Relaxed point defects in Ba3Hf2O7 (I4/mmm)

Each is one defect in a periodic cell, named by the atoms that it adds and removes. Nearby atoms may have rearranged, and its site needn't be the most stable one. Unless it was free, the lattice is the bulk crystal's, which may come from another functional.

One interstitial H atom (Ba27HHf18O63, charge +1), relaxed in r2SCAN:
109
Lattice="12.5215 0 0 0 12.5215 0 6.2607 6.2607 10.9072" pbc="T T T"
O 2.09 2.084 0
O 10.431 2.084 0
Ba 4.15 4.155 0.017
Ba 8.37 4.155 0.017
Ba 12.521 4.181 0.006
O 6.261 6.245 0.009
O 2.103 6.266 0.003
O 10.417 6.265 0.002
Ba 12.523 8.347 0.006
Ba 4.147 8.371 0.021
Ba 8.372 8.37 0.022
O 2.091 10.43 0.003
O 10.43 10.431 0.003
Hf 2.094 2.095 2.097
O 4.174 2.089 2.074
Hf 6.26 2.091 2.096
O 8.346 2.09 2.075
Hf 10.426 2.095 2.098
O 12.521 2.088 2.072
O 2.091 4.176 2.075
O 6.259 4.18 2.095
O 10.428 4.176 2.075
Hf 2.087 6.264 2.111
O 4.178 6.264 2.086
Hf 6.261 6.258 2.148
O 8.342 6.263 2.087
Hf 10.434 6.264 2.111
O 12.521 6.261 2.08
O 6.259 8.343 2.085
O 2.089 8.351 2.089
O 10.43 8.351 2.089
Hf 2.089 10.435 2.108
O 4.172 10.435 2.087
Hf 6.26 10.434 2.103
O 8.347 10.435 2.086
Hf 10.431 10.435 2.108
O 12.52 10.443 2.075
O 2.085 12.525 2.075
O 6.26 12.524 2.05
O 10.434 12.525 2.076
Ba 12.52 12.563 3.909
Ba 4.171 4.168 4.058
Ba 8.349 4.168 4.058
Ba 12.52 4.177 4.056
Ba 4.173 8.349 4.052
Ba 8.347 8.346 4.052
Ba 12.523 8.357 4.063
Ba 4.177 12.524 4.053
Ba 8.345 12.525 4.054
O 6.259 6.27 4.187
O 10.43 6.255 4.172
O 14.615 6.255 4.173
O 6.262 10.442 4.168
O 10.449 10.448 4.181
O 14.591 10.451 4.181
O 6.261 14.596 4.162
O 10.436 14.609 4.165
O 14.606 14.61 4.164
H 12.528 11.653 6.463
O 4.165 4.156 6.739
O 8.355 4.156 6.739
O 12.521 4.188 6.733
O 12.521 8.324 6.722
O 4.166 8.37 6.744
O 8.358 8.369 6.744
O 4.179 12.505 6.742
O 8.343 12.504 6.743
O 12.519 12.596 6.652
Ba 6.262 6.248 6.858
Ba 10.439 6.251 6.853
Ba 14.604 6.253 6.853
Ba 6.261 10.437 6.86
Ba 10.29 10.355 6.868
Ba 14.757 10.352 6.866
Ba 6.262 14.605 6.854
Ba 10.399 14.632 6.855
Ba 14.643 14.632 6.854
O 12.523 10.471 8.684
O 8.347 6.255 8.821
O 12.522 6.264 8.831
O 16.698 6.255 8.82
O 6.261 8.329 8.825
Hf 8.337 8.331 8.825
Hf 16.707 8.33 8.825
O 10.432 8.353 8.824
Hf 12.522 8.359 8.783
O 14.612 8.352 8.824
O 8.337 10.429 8.841
O 16.708 10.429 8.841
O 6.261 12.524 8.835
Hf 8.347 12.523 8.817
O 10.451 12.511 8.798
O 14.593 12.512 8.796
Hf 16.696 12.523 8.816
O 8.352 14.605 8.825
O 12.522 14.579 8.757
O 16.692 14.605 8.825
O 6.261 16.694 8.828
Hf 8.345 16.692 8.81
O 10.436 16.687 8.825
Hf 12.521 16.694 8.798
O 14.607 16.687 8.826
Hf 16.697 16.692 8.81
Hf 12.522 12.525 8.941
Ba 10.44 6.259 10.903
Ba 14.602 6.261 10.904
O 12.521 8.403 10.888
O 12.52 16.662 10.899
Ba 6.26 18.773 10.904

One interstitial H atom (Ba27HHf18O63, atomic moments summing to 0.4 μB), loosely relaxed in r2SCAN:
109
Lattice="12.5215 0 0 0 12.5215 0 6.2607 6.2607 10.9072" pbc="T T T"
O 10.428 2.081 -0.001
Ba 4.153 4.159 0.011
Ba 8.366 4.159 0.011
Ba 12.52 4.178 0.006
O 6.262 6.238 0.013
O 2.098 6.267 0.003
O 10.425 6.265 0.004
Ba 12.523 8.345 0.009
Ba 4.156 8.362 0.011
Ba 8.364 8.36 0.012
O 4.183 10.436 2.029
O 8.338 10.436 2.026
Hf 2.089 2.092 2.099
O 4.174 2.087 2.076
Hf 6.261 2.089 2.107
O 8.348 2.087 2.077
Hf 10.433 2.092 2.101
O 12.521 2.108 2.061
O 2.097 4.176 2.078
O 6.26 4.176 2.096
O 10.424 4.176 2.077
Hf 2.081 6.267 2.114
O 4.176 6.264 2.084
Hf 6.26 6.258 2.144
O 8.345 6.263 2.086
Hf 10.44 6.267 2.115
O 12.521 6.254 2.079
O 2.082 8.349 2.083
O 6.259 8.341 2.083
O 10.437 8.349 2.081
Hf 2.1 10.433 2.093
Hf 6.261 10.433 2.09
Hf 10.421 10.433 2.092
O 12.521 10.441 2.124
O 2.075 12.524 2.075
O 6.259 12.524 2.064
O 10.445 12.524 2.075
Ba 12.523 12.522 3.975
Ba 4.169 4.169 4.056
Ba 8.355 4.166 4.056
Ba 12.518 4.182 4.059
Ba 4.179 8.355 4.053
Ba 8.339 8.356 4.052
Ba 12.522 8.429 4.124
O 10.285 10.42 4.135
O 14.754 10.424 4.135
Ba 4.172 12.515 4.052
Ba 8.35 12.514 4.053
O 6.26 6.248 4.188
O 10.424 6.262 4.176
O 14.617 6.258 4.175
O 6.261 10.446 4.16
O 6.261 14.607 4.172
O 10.437 14.61 4.166
O 14.605 14.614 4.165
H 12.519 11.755 6.332
O 4.179 4.16 6.731
O 8.342 4.16 6.731
O 12.524 4.174 6.745
O 4.169 8.347 6.739
O 8.354 8.343 6.739
O 4.185 12.508 6.741
O 8.339 12.511 6.741
O 12.528 12.733 6.722
O 12.52 8.171 6.763
Ba 10.376 10.38 6.819
Ba 14.661 10.381 6.82
Ba 10.449 6.245 6.856
Ba 6.26 6.261 6.859
Ba 14.596 6.252 6.856
Ba 6.263 10.433 6.856
Ba 6.262 14.602 6.857
Ba 10.412 14.626 6.857
Ba 14.631 14.624 6.857
O 12.52 10.453 8.724
O 8.348 6.256 8.826
O 16.696 6.256 8.827
O 6.261 8.331 8.829
Hf 8.342 8.34 8.812
Hf 12.522 8.345 8.801
Hf 16.699 8.34 8.811
O 10.432 8.352 8.827
O 14.611 8.353 8.829
O 16.718 10.43 8.849
O 6.261 12.529 8.834
Hf 8.349 12.516 8.811
O 10.446 12.513 8.815
O 14.599 12.513 8.817
Hf 16.694 12.517 8.811
O 8.35 14.604 8.828
O 12.519 14.595 8.841
O 16.695 14.604 8.828
O 6.261 16.695 8.819
Hf 8.345 16.692 8.799
O 10.432 16.688 8.827
Hf 12.521 16.691 8.814
O 14.611 16.687 8.827
Hf 16.698 16.692 8.799
O 12.521 6.251 8.889
O 8.327 10.43 8.85
Hf 12.522 12.519 8.917
Ba 14.603 6.259 10.905
O 8.354 8.341 10.906
O 12.521 8.388 10.906
O 8.337 16.689 10.899
O 12.521 16.671 10.903
O 16.707 16.69 10.899
Ba 6.261 18.775 10.902
Ba 10.439 18.779 10.904

One interstitial H atom (Ba60HHf40O140, charge -1), relaxed in r2SCAN:
241
Lattice="-10.4346 -6.2607 -10.9072 -10.4346 6.2607 10.9072 0 16.6953 0" pbc="T T T"
Ba -10.435 6.261 -10.894
O -10.432 -4.165 -8.827
O -10.435 -0.008 -8.81
O -10.432 4.18 -8.83
O -10.432 8.344 -8.83
Ba -10.436 -2.088 -6.858
Ba -10.444 2.083 -6.855
Ba -10.444 10.44 -6.857
O -12.521 3.919 -6.784
Ba -10.459 6.26 -6.793
O -12.522 8.604 -6.786
O -12.522 0.018 -6.742
O -8.333 -0.018 -6.733
O -8.339 4.169 -6.735
O -8.338 8.355 -6.737
O -12.521 12.504 -6.748
O -8.339 12.536 -6.736
H -12.521 6.261 -5.454
O -14.604 -2.088 -4.176
O -10.438 -2.088 -4.176
O -6.262 -2.09 -4.172
O -14.614 2.079 -4.17
O -10.429 2.079 -4.17
O -6.249 2.077 -4.173
O -6.275 6.259 -4.161
O -14.614 10.442 -4.171
O -10.428 10.443 -4.171
O -6.248 10.448 -4.171
Ba -16.692 0.004 -4.054
Ba -12.521 0.008 -4.057
Ba -8.35 0.003 -4.054
Ba -4.176 -0.002 -4.056
Ba -12.521 4.201 -4.114
Ba -4.177 4.175 -4.053
O -14.865 6.262 -4.122
O -10.178 6.262 -4.121
Ba -12.522 8.323 -4.115
Ba -4.174 8.347 -4.051
Ba -16.692 12.515 -4.054
Ba -12.521 12.511 -4.057
Ba -8.35 12.515 -4.053
Ba -4.177 12.52 -4.054
Ba -16.699 4.184 -4.05
Ba -8.344 4.185 -4.05
Ba -16.7 8.338 -4.05
Ba -8.343 8.338 -4.05
O -12.521 6.262 -2.163
O -18.779 -0.001 -2.087
O -14.612 -0.002 -2.084
O -10.431 -0.002 -2.084
O -6.264 -0.001 -2.086
O -2.088 0 -2.078
Hf -18.781 2.086 -2.105
O -16.696 2.086 -2.083
Hf -14.603 2.091 -2.107
O -12.521 2.061 -2.065
Hf -10.439 2.091 -2.107
O -8.347 2.086 -2.083
Hf -6.262 2.086 -2.104
O -4.174 2.082 -2.087
Hf -2.087 2.088 -2.108
O -18.79 4.172 -2.082
O -14.603 4.172 -2.076
O -10.44 4.172 -2.076
O -6.253 4.172 -2.082
O -2.088 4.173 -2.114
Hf -18.783 6.261 -2.089
Hf -14.624 6.261 -2.105
Hf -10.419 6.261 -2.105
Hf -6.261 6.261 -2.089
O -4.17 6.26 -2.09
Hf -2.087 6.258 -2.107
O -18.789 8.349 -2.086
O -14.604 8.35 -2.076
O -10.439 8.35 -2.075
O -6.254 8.349 -2.085
O -2.088 8.347 -2.076
Hf -18.782 10.435 -2.101
O -16.697 10.435 -2.082
Hf -14.604 10.43 -2.107
Hf -10.439 10.43 -2.107
O -8.346 10.435 -2.082
Hf -6.261 10.435 -2.101
O -4.173 10.435 -2.083
Hf -2.087 10.436 -2.102
O -12.521 10.459 -2.064
O -18.783 12.521 -2.078
O -14.611 12.522 -2.085
O -10.432 12.522 -2.085
O -6.26 12.521 -2.078
O -2.087 12.521 -2.099
Hf -18.782 14.607 -2.102
O -16.695 14.606 -2.089
Hf -14.608 14.607 -2.105
O -12.521 14.607 -2.087
Hf -10.435 14.607 -2.105
O -8.348 14.606 -2.089
Hf -6.261 14.607 -2.102
O -4.175 14.608 -2.086
Hf -2.087 14.606 -2.105
O -16.718 6.26 -1.979
O -8.326 6.26 -1.979
Ba -16.695 -0.001 -0.001
Ba -12.521 0.002 -0.003
Ba -8.347 -0.001 -0.002
Ba -4.174 0 -0.002
O -18.781 2.084 -0.002
O -14.614 2.084 0.002
O -10.428 2.084 0.002
O -6.263 2.084 -0.001
O -2.087 2.127 -0.015
Ba -16.695 4.175 0
Ba -12.521 4.176 -0.013
Ba -8.347 4.175 0.001
Ba -4.173 4.174 -0.002
Ba -0.001 4.174 -0.002
O -2.086 6.22 -0.012
O -18.823 6.262 0.011
O -14.58 6.261 0.008
O -10.463 6.261 0.008
O -6.22 6.262 0.011
Ba -16.698 8.349 0.002
Ba -12.521 8.347 -0.012
Ba -8.344 8.349 0.003
Ba -4.173 8.347 0.002
Ba -0.001 8.347 0.002
O -18.781 10.428 0
O -14.614 10.438 0.002
O -10.427 10.437 0.003
O -6.262 10.428 0
O -2.087 10.459 -0.007
Ba -16.697 12.519 0
Ba -12.521 12.518 -0.002
Ba -8.345 12.519 0
Ba -4.174 12.521 0.013
O -18.78 14.616 -0.002
O -14.605 14.608 0
O -10.436 14.608 0
O -6.264 14.615 -0.002
O -2.087 14.584 -0.009
O -2.086 8.327 1.982
O -2.086 16.717 1.978
Hf -18.781 2.086 2.102
O -16.694 2.084 2.086
Hf -14.608 2.087 2.101
O -12.521 2.089 2.081
Hf -10.434 2.087 2.102
O -8.348 2.084 2.086
Hf -6.261 2.086 2.102
O -4.176 2.095 2.08
Hf -2.087 2.087 2.088
O -18.777 4.173 2.079
O -14.61 4.174 2.085
O -10.432 4.174 2.086
O -6.265 4.173 2.079
O -2.087 4.174 2.087
Hf -18.785 6.261 2.104
O -16.695 6.263 2.072
Hf -14.607 6.261 2.103
O -12.521 6.262 2.101
Hf -10.435 6.261 2.104
O -8.347 6.263 2.073
Hf -6.258 6.261 2.104
O -4.173 6.254 2.096
Hf -2.086 6.261 2.093
O -18.78 8.347 2.086
O -14.609 8.349 2.087
O -10.433 8.349 2.088
O -6.262 8.347 2.086
Hf -18.787 10.44 2.108
O -16.694 10.433 2.088
Hf -14.61 10.435 2.103
O -12.521 10.436 2.084
Hf -10.432 10.435 2.103
O -8.348 10.433 2.088
Hf -6.255 10.44 2.108
O -4.175 10.44 2.078
Hf -2.086 10.42 2.107
O -18.756 12.522 2.065
O -14.61 12.522 2.086
O -10.432 12.522 2.087
O -6.286 12.522 2.065
Hf -18.787 14.604 2.106
O -16.693 14.614 2.083
Hf -14.609 14.608 2.104
O -12.521 14.608 2.09
Hf -10.433 14.608 2.104
O -8.349 14.614 2.083
Hf -6.256 14.604 2.106
O -4.176 14.605 2.076
Hf -2.086 14.624 2.105
O -18.781 16.697 2.082
O -14.606 16.695 2.085
O -10.436 16.695 2.086
O -6.261 16.697 2.081
O -2.086 12.522 2.16
Ba -4.172 4.174 4.049
Ba -4.164 16.701 4.049
Ba -16.697 4.175 4.055
Ba -12.521 4.174 4.054
Ba -8.344 4.175 4.055
Ba -16.701 8.348 4.053
Ba -12.521 8.35 4.052
Ba -8.341 8.348 4.054
Ba -4.163 8.343 4.052
Ba -16.706 12.522 4.056
Ba -12.521 12.522 4.053
Ba -8.336 12.522 4.056
Ba -4.149 12.522 4.114
Ba -16.701 16.694 4.053
Ba -12.521 16.694 4.053
Ba -8.342 16.694 4.053
O -6.274 6.243 4.174
O -14.613 6.261 4.175
O -10.428 6.261 4.175
O -14.608 10.437 4.174
O -10.433 10.437 4.175
O -6.269 10.43 4.172
O -14.611 14.608 4.174
O -10.43 14.608 4.175
O -6.271 14.616 4.17
O -14.603 18.78 4.172
O -10.438 18.78 4.173
O -6.27 18.797 4.171
O -12.523 4.178 6.731
O -8.346 4.17 6.735
O -12.523 8.339 6.728
O -8.359 8.337 6.734
O -12.523 12.53 6.727
O -8.335 12.52 6.746
O -12.523 16.689 6.733
O -8.361 16.708 6.736
Ba -10.433 6.259 6.851
Ba -10.432 10.436 6.854
Ba -10.435 14.608 6.856
Ba -10.432 18.78 6.853
O -10.435 8.343 8.819
O -10.439 12.521 8.816
O -10.436 16.696 8.824
O -10.434 20.87 8.82
Ba -10.434 6.26 10.905

One interstitial H atom (Ba27HHf18O63, charge +1), relaxed in HSE06:
109
Lattice="12.5215 0 0 0 12.5215 0 6.2607 6.2607 10.9072" pbc="T T T"
O 2.091 2.085 -0.001
O 10.43 2.085 0
Ba 4.148 4.155 0.019
Ba 8.374 4.155 0.02
Ba 12.521 4.181 0.006
O 6.262 6.243 0.006
O 2.103 6.266 0.001
O 10.418 6.265 0.001
Ba 12.522 8.348 0.009
Ba 4.147 8.373 0.023
Ba 8.373 8.372 0.023
O 2.093 10.429 0.003
O 10.429 10.429 0.003
Hf 2.094 2.095 2.1
O 4.174 2.091 2.077
Hf 6.26 2.092 2.098
O 8.347 2.092 2.078
Hf 10.427 2.095 2.101
O 12.521 2.087 2.076
O 2.093 4.176 2.078
O 6.26 4.18 2.1
O 10.429 4.176 2.078
Hf 2.088 6.264 2.111
O 4.179 6.265 2.091
Hf 6.261 6.259 2.149
O 8.342 6.264 2.091
Hf 10.434 6.264 2.111
O 12.521 6.262 2.082
O 6.261 8.344 2.089
O 2.091 8.352 2.092
O 10.43 8.351 2.091
Hf 2.09 10.435 2.11
O 4.173 10.435 2.09
Hf 6.261 10.435 2.104
O 8.348 10.435 2.089
Hf 10.432 10.435 2.109
O 12.521 10.446 2.079
O 2.084 12.525 2.079
O 6.261 12.525 2.054
O 10.437 12.525 2.079
Ba 12.521 12.563 3.91
Ba 4.176 8.347 4.048
Ba 8.346 8.347 4.048
Ba 4.176 12.524 4.05
Ba 8.346 12.524 4.049
Ba 4.17 4.169 4.056
Ba 8.352 4.169 4.056
Ba 12.521 4.176 4.054
Ba 12.521 8.359 4.061
O 6.26 6.27 4.184
O 10.427 6.256 4.168
O 14.616 6.256 4.168
O 6.261 10.441 4.163
O 10.445 10.447 4.176
O 14.595 10.448 4.177
O 6.261 14.598 4.158
O 10.434 14.61 4.163
O 14.608 14.611 4.163
H 12.527 11.654 6.47
O 12.519 12.597 6.648
O 4.166 4.156 6.742
O 8.353 4.156 6.742
O 12.521 4.182 6.739
O 12.521 8.324 6.727
O 4.166 8.371 6.745
O 8.355 8.37 6.745
O 4.177 12.502 6.746
O 8.344 12.502 6.746
Ba 6.26 6.249 6.86
Ba 10.44 6.251 6.853
Ba 14.602 6.251 6.853
Ba 10.279 10.349 6.87
Ba 14.765 10.346 6.871
Ba 6.261 10.44 6.861
Ba 6.26 14.601 6.855
Ba 10.392 14.634 6.861
Ba 14.65 14.634 6.861
O 12.522 10.47 8.682
O 8.347 6.255 8.816
O 12.521 6.264 8.827
O 16.696 6.255 8.816
O 6.261 8.329 8.822
Hf 8.337 8.331 8.822
Hf 16.706 8.331 8.823
O 10.432 8.353 8.82
Hf 12.521 8.357 8.782
O 14.611 8.353 8.82
O 8.336 10.429 8.836
O 16.707 10.429 8.836
O 6.26 12.525 8.831
Hf 8.345 12.523 8.814
O 10.45 12.511 8.795
O 14.593 12.511 8.794
Hf 16.696 12.523 8.814
O 8.35 14.604 8.823
O 12.521 14.58 8.759
O 16.692 14.604 8.823
O 6.261 16.692 8.823
Hf 8.345 16.692 8.808
O 10.436 16.687 8.822
Hf 12.521 16.694 8.799
O 14.607 16.687 8.823
Hf 16.697 16.692 8.809
Hf 12.521 12.525 8.938
Ba 10.441 6.259 10.905
Ba 14.602 6.26 10.905
O 12.522 8.405 10.888
O 12.521 16.664 10.9
Ba 6.26 18.769 10.902

One interstitial H atom (Ba27HHf18O63, atomic moments summing to 0.4 μB), loosely relaxed in HSE06:
109
Lattice="12.5215 0 0 0 12.5215 0 6.2607 6.2607 10.9072" pbc="T T T"
O 2.093 2.082 0
O 10.428 2.082 0
Ba 4.15 4.157 0.016
Ba 8.372 4.156 0.017
Ba 12.52 4.177 0.004
O 6.262 6.237 0.012
O 2.097 6.265 0.002
O 10.425 6.263 0.002
Ba 12.522 8.342 0.005
Ba 4.155 8.361 0.014
Ba 8.367 8.361 0.014
O 4.184 10.437 2.031
O 8.337 10.438 2.027
Hf 2.089 2.093 2.101
O 4.174 2.089 2.082
Hf 6.26 2.089 2.104
O 8.347 2.088 2.082
Hf 10.432 2.093 2.102
O 12.521 2.113 2.062
O 2.096 4.177 2.083
O 6.261 4.177 2.1
O 10.427 4.176 2.084
Hf 2.082 6.268 2.114
O 4.177 6.265 2.09
Hf 6.261 6.258 2.143
O 8.344 6.264 2.091
Hf 10.44 6.268 2.115
O 12.522 6.251 2.081
O 2.083 8.349 2.083
O 6.261 8.341 2.09
O 10.438 8.348 2.081
Hf 2.102 10.432 2.101
Hf 6.261 10.433 2.09
Hf 10.419 10.432 2.1
O 12.521 10.442 2.129
O 2.077 12.524 2.079
O 6.26 12.524 2.069
O 10.445 12.524 2.079
Ba 12.523 12.527 3.949
Ba 4.174 8.354 4.048
Ba 8.347 8.356 4.048
Ba 4.173 12.515 4.048
Ba 8.348 12.512 4.048
Ba 4.167 4.169 4.055
Ba 8.356 4.169 4.056
Ba 12.521 4.181 4.055
Ba 12.521 8.429 4.115
O 10.283 10.42 4.139
O 14.758 10.422 4.14
O 6.261 6.25 4.181
O 10.427 6.26 4.171
O 14.617 6.257 4.171
O 6.261 10.442 4.157
O 6.261 14.609 4.165
O 10.439 14.609 4.164
O 14.603 14.612 4.164
H 12.518 11.778 6.331
O 4.175 4.158 6.74
O 8.344 4.158 6.74
O 12.523 4.172 6.748
O 4.174 8.347 6.742
O 8.347 8.346 6.743
O 4.181 12.506 6.744
O 8.342 12.507 6.744
O 12.526 12.741 6.725
O 12.521 8.175 6.761
Ba 10.361 10.364 6.829
Ba 14.678 10.366 6.829
Ba 6.259 6.26 6.856
Ba 10.448 6.253 6.855
Ba 14.594 6.255 6.856
Ba 6.261 10.434 6.859
Ba 6.26 14.598 6.855
Ba 10.409 14.628 6.863
Ba 14.634 14.627 6.863
O 12.521 10.454 8.72
O 8.347 6.256 8.821
O 16.695 6.256 8.821
O 6.26 8.331 8.824
Hf 8.342 8.34 8.812
Hf 12.521 8.342 8.796
Hf 16.7 8.339 8.811
O 10.432 8.352 8.824
O 14.611 8.352 8.823
O 8.323 10.43 8.846
O 16.72 10.43 8.845
O 6.261 12.526 8.826
Hf 8.349 12.516 8.809
O 10.446 12.509 8.811
O 14.598 12.509 8.813
Hf 16.694 12.517 8.809
O 8.35 14.604 8.822
O 12.519 14.595 8.841
O 16.693 14.604 8.823
O 6.261 16.692 8.814
Hf 8.344 16.692 8.804
O 10.432 16.687 8.822
Hf 12.521 16.69 8.815
O 14.611 16.687 8.822
Hf 16.698 16.692 8.804
O 12.521 6.249 8.884
Hf 12.522 12.521 8.918
Ba 6.26 6.257 10.896
Ba 10.438 6.26 10.903
Ba 14.605 6.261 10.903
O 12.522 8.388 10.903
O 8.336 16.689 10.904
O 12.521 16.672 10.903
O 16.708 16.69 10.903

One interstitial H atom (Ba27HHf18O63, charge -1), loosely relaxed in HSE06:
109
Lattice="12.5215 0 0 0 12.5215 0 6.2607 6.2607 10.9072" pbc="T T T"
O 2.116 2.085 -0.001
O 6.231 2.085 -0.001
Ba 8.349 4.17 0
Ba 0.004 8.345 0.008
Ba 8.345 8.347 0.008
Ba 8.347 12.519 -0.001
O 10.436 4.157 1.985
O 10.436 12.536 1.985
Hf 2.091 2.085 2.1
O 4.174 2.084 2.085
Hf 6.257 2.086 2.1
O 8.342 2.086 2.084
Hf 10.435 2.085 2.076
O 12.528 2.086 2.084
O 2.086 4.172 2.079
O 6.262 4.173 2.079
O 4.174 6.245 2.08
Hf 10.435 6.245 2.106
Hf 2.086 6.262 2.102
Hf 6.263 6.263 2.103
O 8.345 6.27 2.084
O 12.524 6.27 2.085
O 2.119 8.346 2.068
O 6.229 8.346 2.068
Hf 2.086 10.428 2.104
O 4.174 10.448 2.081
Hf 6.263 10.428 2.103
O 8.345 10.422 2.085
Hf 10.435 10.448 2.107
O 12.524 10.422 2.085
O 2.086 12.52 2.082
O 6.262 12.52 2.082
O 10.434 8.346 2.178
Ba 8.358 4.169 4.046
Ba 12.513 4.169 4.049
Ba 8.367 12.525 4.047
Ba 12.503 12.524 4.049
Ba 4.173 4.168 4.052
O 10.435 5.989 4.119
Ba 4.175 8.349 4.053
Ba 8.371 8.344 4.117
Ba 12.498 8.345 4.12
O 10.434 10.699 4.12
Ba 4.174 12.521 4.054
O 10.435 14.612 4.148
O 6.249 6.257 4.164
O 14.622 6.258 4.162
O 6.253 10.439 4.164
O 14.617 10.438 4.164
O 6.241 14.607 4.164
O 14.628 14.606 4.163
H 10.433 8.341 5.45
O 4.173 4.153 6.739
O 8.347 4.161 6.738
O 12.522 4.16 6.739
O 4.172 12.541 6.738
O 8.341 12.528 6.737
O 12.529 12.529 6.739
Ba 10.436 6.286 6.784
O 4.173 8.342 6.755
O 8.08 8.347 6.783
O 12.789 8.347 6.784
Ba 10.437 10.412 6.787
Ba 6.26 14.607 6.849
Ba 10.434 14.601 6.85
Ba 14.609 14.608 6.848
Ba 6.259 6.272 6.854
Ba 14.609 6.272 6.852
Ba 6.253 10.417 6.855
Ba 14.615 10.417 6.855
O 10.435 8.346 8.724
O 8.359 6.256 8.817
O 12.51 6.256 8.819
O 16.695 6.253 8.819
Hf 8.333 8.346 8.796
Hf 12.537 8.346 8.797
Hf 16.696 8.347 8.827
O 8.357 10.435 8.817
O 12.512 10.436 8.819
O 16.695 10.439 8.82
O 6.261 12.518 8.821
Hf 8.352 12.518 8.798
Hf 12.517 12.519 8.8
O 14.608 12.518 8.823
Hf 16.695 12.523 8.801
O 10.434 12.551 8.835
O 8.333 14.607 8.821
O 12.535 14.607 8.821
O 16.695 14.607 8.815
O 6.261 16.694 8.821
Hf 8.352 16.695 8.799
O 10.435 16.661 8.833
Hf 12.518 16.695 8.799
O 14.608 16.695 8.822
Hf 16.695 16.689 8.802
O 6.245 8.346 8.917
O 14.625 8.345 8.918
Ba 6.262 6.26 10.904
Ba 10.434 6.256 10.894
O 16.694 8.344 10.905
Ba 6.261 10.431 10.904
Ba 10.434 10.435 10.893
O 8.342 12.516 10.903
O 12.527 12.516 10.905
O 16.695 12.55 10.903
Ba 10.436 14.608 10.905
O 8.343 16.698 10.905
O 12.525 16.698 10.905
O 16.696 16.665 10.903
